Relaxed structures from a DFT study of cyclo[CH2CH2CH2CH2CHCH] adsorbed on Si/Ti-terminated C54-TiSi2(131) (axes a < b < c)

They can include metastable forms and reference structures, such as a clean host or a free molecule. Learned potentials proposed many of the starting structures, and made any amorphous part.

A slab (C6H10Si48Ti24), relaxed in rev-vdW-DF2 with the first 36 atoms held:
88
Lattice="11.2998 0 0 -0.3276 9.7828 0 0 0 25" pbc="T T F"
Ti 2.534 0.134 6.02
Si -0.004 1.211 6
Si 8.731 2.317 6.04
Ti 6.192 3.394 6.02
Si 3.653 4.472 6
Si 1.088 5.578 6.04
Ti 9.849 6.655 6.02
Si 7.311 7.733 6
Si 4.746 8.839 6.04
Si 6.667 0.95 6.575
Si 4.103 2.057 6.615
Ti 1.564 3.134 6.596
Si 10.325 4.211 6.575
Si 7.76 5.317 6.615
Ti 5.221 6.395 6.596
Si 2.682 7.472 6.575
Si 0.117 8.578 6.615
Ti 8.879 9.656 6.596
Si 4.083 0.167 8.302
Si 1.518 1.274 8.342
Ti 10.279 2.351 8.322
Si 7.74 3.428 8.302
Si 5.175 4.535 8.342
Ti 2.636 5.612 8.322
Si 0.098 6.689 8.302
Si 8.832 7.796 8.342
Ti 6.294 8.873 8.322
Si 8.189 1.013 8.918
Ti 5.651 2.09 8.898
Si 3.112 3.168 8.878
Si 0.547 4.274 8.918
Ti 9.308 5.351 8.898
Si 6.769 6.428 8.878
Si 4.204 7.535 8.918
Ti 1.666 8.612 8.898
Si 10.427 9.69 8.878
Si 0.538 2.411 10.619
Ti 6.701 4.569 10.65
Si 4.16 5.636 10.621
Si 7.827 8.92 10.623
Si 5.602 0.253 10.677
Ti 3.046 1.324 10.684
Si 9.248 3.507 10.651
Si 1.598 6.789 10.685
Ti 10.359 7.855 10.706
Ti 9.736 1.056 11.209
Si 7.232 2.133 11.172
Si 4.639 3.223 11.218
Si 10.837 5.402 11.157
Ti 5.742 7.565 11.204
Si 3.235 8.663 11.175
Si 0.948 0.02 11.278
Si 8.238 6.527 11.267
Ti 2.065 4.351 11.405
Ti 7.13 0.29 12.89
Ti 10.786 3.517 12.858
Si 8.337 4.533 12.873
Si 5.699 5.679 12.882
Ti 3.174 6.78 12.894
Si 0.679 7.811 12.949
Si 4.664 1.307 12.951
Si 2.027 2.417 12.991
Si 9.281 9.017 12.974
Ti 6.244 3.232 13.416
Ti 9.785 6.54 13.409
Ti 2.234 9.771 13.448
Si 11.261 1.037 13.492
Si 8.758 2.109 13.533
Si 7.259 7.588 13.481
Si 4.756 8.652 13.466
Si 3.76 4.273 13.559
Si 0.895 5.473 13.658
H 3.501 6.505 14.863
C 3.263 5.41 15.104
C 1.768 5.342 15.402
H 1.484 3.195 15.602
H 5.227 5.12 16.021
H 1.467 6.25 15.966
C 1.382 4.105 16.223
C 4.165 5.16 16.329
H 3.922 3.011 16.418
H 0.316 4.164 16.503
H 4.076 6.025 17.016
C 3.75 3.889 17.07
C 2.27 3.944 17.462
H 1.985 3.032 18.012
H 4.383 3.754 17.962
H 2.107 4.795 18.148

A slab (C6H10Si48Ti24), relaxed in rev-vdW-DF2 with the first 36 atoms held:
88
Lattice="11.2998 0 0 -0.3276 9.7828 0 0 0 25" pbc="T T F"
Ti 2.534 0.134 6.02
Si -0.004 1.211 6
Si 8.731 2.317 6.04
Ti 6.192 3.394 6.02
Si 3.653 4.472 6
Si 1.088 5.578 6.04
Ti 9.849 6.655 6.02
Si 7.311 7.733 6
Si 4.746 8.839 6.04
Si 6.667 0.95 6.575
Si 4.103 2.057 6.615
Ti 1.564 3.134 6.596
Si 10.325 4.211 6.575
Si 7.76 5.317 6.615
Ti 5.221 6.395 6.596
Si 2.682 7.472 6.575
Si 0.117 8.578 6.615
Ti 8.879 9.656 6.596
Si 4.083 0.167 8.302
Si 1.518 1.274 8.342
Ti 10.279 2.351 8.322
Si 7.74 3.428 8.302
Si 5.175 4.535 8.342
Ti 2.636 5.612 8.322
Si 0.098 6.689 8.302
Si 8.832 7.796 8.342
Ti 6.294 8.873 8.322
Si 8.189 1.013 8.918
Ti 5.651 2.09 8.898
Si 3.112 3.168 8.878
Si 0.547 4.274 8.918
Ti 9.308 5.351 8.898
Si 6.769 6.428 8.878
Si 4.204 7.535 8.918
Ti 1.666 8.612 8.898
Si 10.427 9.69 8.878
Si 0.537 2.41 10.619
Si 4.161 5.636 10.619
Si 7.828 8.921 10.623
Si 5.603 0.253 10.676
Ti 3.046 1.326 10.688
Si 9.245 3.508 10.65
Ti 6.699 4.572 10.654
Si 1.598 6.792 10.688
Ti 10.359 7.855 10.709
Ti 9.737 1.058 11.211
Si 7.231 2.134 11.171
Si 4.638 3.225 11.219
Si 10.835 5.4 11.152
Ti 5.742 7.565 11.2
Si 3.236 8.664 11.176
Si 0.95 0.019 11.278
Si 8.238 6.528 11.266
Ti 2.066 4.349 11.396
Ti 7.13 0.29 12.889
Si 4.673 1.299 12.938
Ti 10.785 3.513 12.856
Si 8.337 4.534 12.875
Si 5.689 5.686 12.892
Ti 3.173 6.779 12.887
Si 2.027 2.422 13
Si 0.678 7.818 12.963
Si 9.283 9.02 12.978
Ti 6.246 3.231 13.416
Ti 9.783 6.544 13.41
Si -0.034 1.039 13.496
Si 8.756 2.109 13.531
Si 7.255 7.585 13.477
Si 4.764 8.639 13.476
Ti 2.239 9.772 13.452
Si 3.768 4.27 13.557
Si 0.891 5.474 13.626
H 3.381 6.47 14.89
C 3.214 5.354 15.1
C 1.722 5.207 15.37
H 1.503 4.165 15.678
H 5.141 5.336 16.131
H 1.366 7.2 16.152
C 4.075 5.156 16.358
C 1.26 6.15 16.487
H 3.98 4.103 16.683
H 0.189 5.994 16.705
H 3.807 7.138 17.175
C 3.599 6.094 17.476
C 2.101 5.934 17.755
H 1.909 4.917 18.143
H 4.181 5.911 18.394
H 1.785 6.639 18.541

A slab (C6H10Si48Ti24), relaxed in rev-vdW-DF2 with the first 36 atoms held:
88
Lattice="11.2998 0 0 -0.3276 9.7828 0 0 0 25" pbc="T T F"
Ti 2.534 0.134 6.02
Si -0.004 1.211 6
Si 8.731 2.317 6.04
Ti 6.192 3.394 6.02
Si 3.653 4.472 6
Si 1.088 5.578 6.04
Ti 9.849 6.655 6.02
Si 7.311 7.733 6
Si 4.746 8.839 6.04
Si 6.667 0.95 6.575
Si 4.103 2.057 6.615
Ti 1.564 3.134 6.596
Si 10.325 4.211 6.575
Si 7.76 5.317 6.615
Ti 5.221 6.395 6.596
Si 2.682 7.472 6.575
Si 0.117 8.578 6.615
Ti 8.879 9.656 6.596
Si 4.083 0.167 8.302
Si 1.518 1.274 8.342
Ti 10.279 2.351 8.322
Si 7.74 3.428 8.302
Si 5.175 4.535 8.342
Ti 2.636 5.612 8.322
Si 0.098 6.689 8.302
Si 8.832 7.796 8.342
Ti 6.294 8.873 8.322
Si 8.189 1.013 8.918
Ti 5.651 2.09 8.898
Si 3.112 3.168 8.878
Si 0.547 4.274 8.918
Ti 9.308 5.351 8.898
Si 6.769 6.428 8.878
Si 4.204 7.535 8.918
Ti 1.666 8.612 8.898
Si 10.427 9.69 8.878
Si 0.514 2.389 10.628
Si 4.175 5.655 10.632
Si 7.831 8.908 10.621
Si 5.602 0.259 10.681
Ti 3.044 1.331 10.681
Si 9.256 3.52 10.684
Ti 6.705 4.593 10.683
Si 1.619 6.784 10.683
Ti 10.359 7.85 10.686
Ti 9.736 1.034 11.191
Si 7.225 2.152 11.197
Ti 2.083 4.304 11.186
Si 10.886 5.405 11.177
Ti 5.748 7.567 11.216
Si 3.245 8.671 11.183
Si 0.953 0 11.284
Si 4.62 3.258 11.284
Si 8.265 6.52 11.288
Ti 7.135 0.27 12.88
Si 4.683 1.29 12.885
Ti 10.787 3.547 12.89
Si 8.331 4.536 12.907
Ti 3.147 6.811 12.896
Si 0.701 7.807 12.91
Si 1.973 2.481 12.978
Si 5.64 5.736 12.976
Si 9.287 8.995 12.971
Ti 2.556 0.014 13.449
Si 3.604 4.319 13.415
Ti 9.873 6.519 13.441
Si 11.26 1.054 13.491
Si 8.774 2.072 13.478
Si 1.119 5.36 13.524
Si 7.295 7.574 13.508
Si 4.761 8.631 13.531
Ti 6.193 3.268 13.556
H 6.498 0.879 15.675
H 3.824 1.362 15.779
H 7.349 3.49 15.768
H 5.363 4.864 15.943
C 6.395 3.01 16.046
H 3.141 3.685 16.149
C 5.288 3.792 16.155
C 6.446 1.578 16.53
C 3.993 3.289 16.725
C 3.946 1.764 16.807
H 7.395 1.428 17.074
C 5.242 1.216 17.407
H 3.069 1.441 17.389
H 5.188 0.122 17.523
H 3.892 3.724 17.74
H 5.377 1.642 18.417

A slab (C6H10Si48Ti24), relaxed in rev-vdW-DF2 with the first 36 atoms held:
88
Lattice="11.2998 0 0 -0.3276 9.7828 0 0 0 25" pbc="T T F"
Ti 2.534 0.134 6.02
Si -0.004 1.211 6
Si 8.731 2.317 6.04
Ti 6.192 3.394 6.02
Si 3.653 4.472 6
Si 1.088 5.578 6.04
Ti 9.849 6.655 6.02
Si 7.311 7.733 6
Si 4.746 8.839 6.04
Si 6.667 0.95 6.575
Si 4.103 2.057 6.615
Ti 1.564 3.134 6.596
Si 10.325 4.211 6.575
Si 7.76 5.317 6.615
Ti 5.221 6.395 6.596
Si 2.682 7.472 6.575
Si 0.117 8.578 6.615
Ti 8.879 9.656 6.596
Si 4.083 0.167 8.302
Si 1.518 1.274 8.342
Ti 10.279 2.351 8.322
Si 7.74 3.428 8.302
Si 5.175 4.535 8.342
Ti 2.636 5.612 8.322
Si 0.098 6.689 8.302
Si 8.832 7.796 8.342
Ti 6.294 8.873 8.322
Si 8.189 1.013 8.918
Ti 5.651 2.09 8.898
Si 3.112 3.168 8.878
Si 0.547 4.274 8.918
Ti 9.308 5.351 8.898
Si 6.769 6.428 8.878
Si 4.204 7.535 8.918
Ti 1.666 8.612 8.898
Si 10.427 9.69 8.878
Si 0.513 2.389 10.628
Si 4.176 5.652 10.632
Si 7.83 8.909 10.619
Si 5.602 0.261 10.683
Ti 3.044 1.331 10.683
Si 9.258 3.517 10.678
Ti 6.707 4.592 10.673
Si 1.621 6.782 10.681
Ti 10.36 7.849 10.683
Ti 9.733 1.037 11.201
Si 7.224 2.154 11.202
Ti 2.085 4.302 11.191
Si 10.889 5.405 11.177
Ti 5.746 7.568 11.223
Si 3.246 8.671 11.181
Si 0.951 -0.001 11.278
Si 4.623 3.258 11.286
Si 8.263 6.523 11.284
Ti 7.139 0.271 12.881
Si 4.685 1.295 12.908
Ti 10.788 3.543 12.891
Si 8.339 4.532 12.878
Ti 3.151 6.814 12.895
Si 0.698 7.804 12.909
Si 1.982 2.476 12.978
Si 5.651 5.722 12.968
Si 9.29 8.991 12.968
Ti 2.554 0.007 13.437
Si 3.592 4.324 13.433
Ti 9.871 6.518 13.438
Si -0.031 1.049 13.485
Si 8.767 2.079 13.51
Ti 6.208 3.269 13.543
Si 1.111 5.367 13.521
Si 7.294 7.571 13.506
Si 4.757 8.647 13.534
H 7.22 3.956 15.642
H 6.405 1.67 15.741
H 5.014 5.554 15.915
H 3.909 1.414 16.036
C 6.205 3.762 16.04
C 5.757 2.484 16.093
H 3.085 3.68 16.166
C 4.451 2.098 16.717
C 5.484 4.915 16.685
C 3.582 3.305 17.078
H 6.229 5.561 17.181
H 4.677 1.494 17.617
C 4.428 4.428 17.684
H 2.782 2.998 17.77
H 3.788 5.27 17.988
H 4.929 4.059 18.596

A slab (C6H10Si48Ti24), relaxed in rev-vdW-DF2 with the first 36 atoms held:
88
Lattice="11.2998 0 0 -0.3276 9.7828 0 0 0 25" pbc="T T F"
Ti 2.534 0.134 6.02
Si -0.004 1.211 6
Si 8.731 2.317 6.04
Ti 6.192 3.394 6.02
Si 3.653 4.472 6
Si 1.088 5.578 6.04
Ti 9.849 6.655 6.02
Si 7.311 7.733 6
Si 4.746 8.839 6.04
Si 6.667 0.95 6.575
Si 4.103 2.057 6.615
Ti 1.564 3.134 6.596
Si 10.325 4.211 6.575
Si 7.76 5.317 6.615
Ti 5.221 6.395 6.596
Si 2.682 7.472 6.575
Si 0.117 8.578 6.615
Ti 8.879 9.656 6.596
Si 4.083 0.167 8.302
Si 1.518 1.274 8.342
Ti 10.279 2.351 8.322
Si 7.74 3.428 8.302
Si 5.175 4.535 8.342
Ti 2.636 5.612 8.322
Si 0.098 6.689 8.302
Si 8.832 7.796 8.342
Ti 6.294 8.873 8.322
Si 8.189 1.013 8.918
Ti 5.651 2.09 8.898
Si 3.112 3.168 8.878
Si 0.547 4.274 8.918
Ti 9.308 5.351 8.898
Si 6.769 6.428 8.878
Si 4.204 7.535 8.918
Ti 1.666 8.612 8.898
Si 10.427 9.69 8.878
Ti 3.057 1.313 10.629
Si 0.522 2.398 10.615
Si 4.177 5.636 10.618
Si 7.831 8.905 10.618
Si 5.602 0.262 10.681
Si 9.259 3.521 10.695
Ti 6.709 4.585 10.682
Si 1.606 6.781 10.674
Ti 10.357 7.848 10.674
Si 0.956 0.002 11.238
Ti 9.739 1.038 11.181
Si 7.232 2.138 11.186
Si 10.878 5.41 11.182
Ti 5.739 7.567 11.234
Si 3.243 8.681 11.174
Ti 2.088 4.307 11.267
Si 8.261 6.518 11.295
Si 4.614 3.238 11.353
Ti 7.145 0.278 12.887
Si 2.046 2.393 12.881
Ti 10.832 3.543 12.902
Si 8.371 4.537 12.93
Ti 3.148 6.851 12.86
Si 0.681 7.823 12.9
Si 9.283 8.997 12.945
Si 4.655 1.309 12.975
Si 5.62 5.702 12.961
Si 11.254 1.034 13.448
Ti 9.859 6.533 13.448
Ti 2.217 9.778 13.427
Si 8.791 2.09 13.492
Ti 6.239 3.233 13.538
Si 1.048 5.458 13.515
Si 7.279 7.558 13.511
Si 4.748 8.676 13.538
Si 3.575 4.434 13.611
H 7.001 4.13 15.083
C 3.89 3.665 15.417
C 5.186 2.872 15.458
H 3.048 2.96 15.511
H 5.204 6.153 15.726
H 5.087 1.853 15.843
C 6.418 3.576 15.935
H 7.16 2.843 16.288
H 2.887 5.368 16.337
C 3.77 4.733 16.52
C 5.03 5.584 16.657
C 6.238 4.709 16.966
H 7.159 5.314 17.021
H 3.595 4.205 17.479
H 4.896 6.335 17.452
H 6.102 4.235 17.954
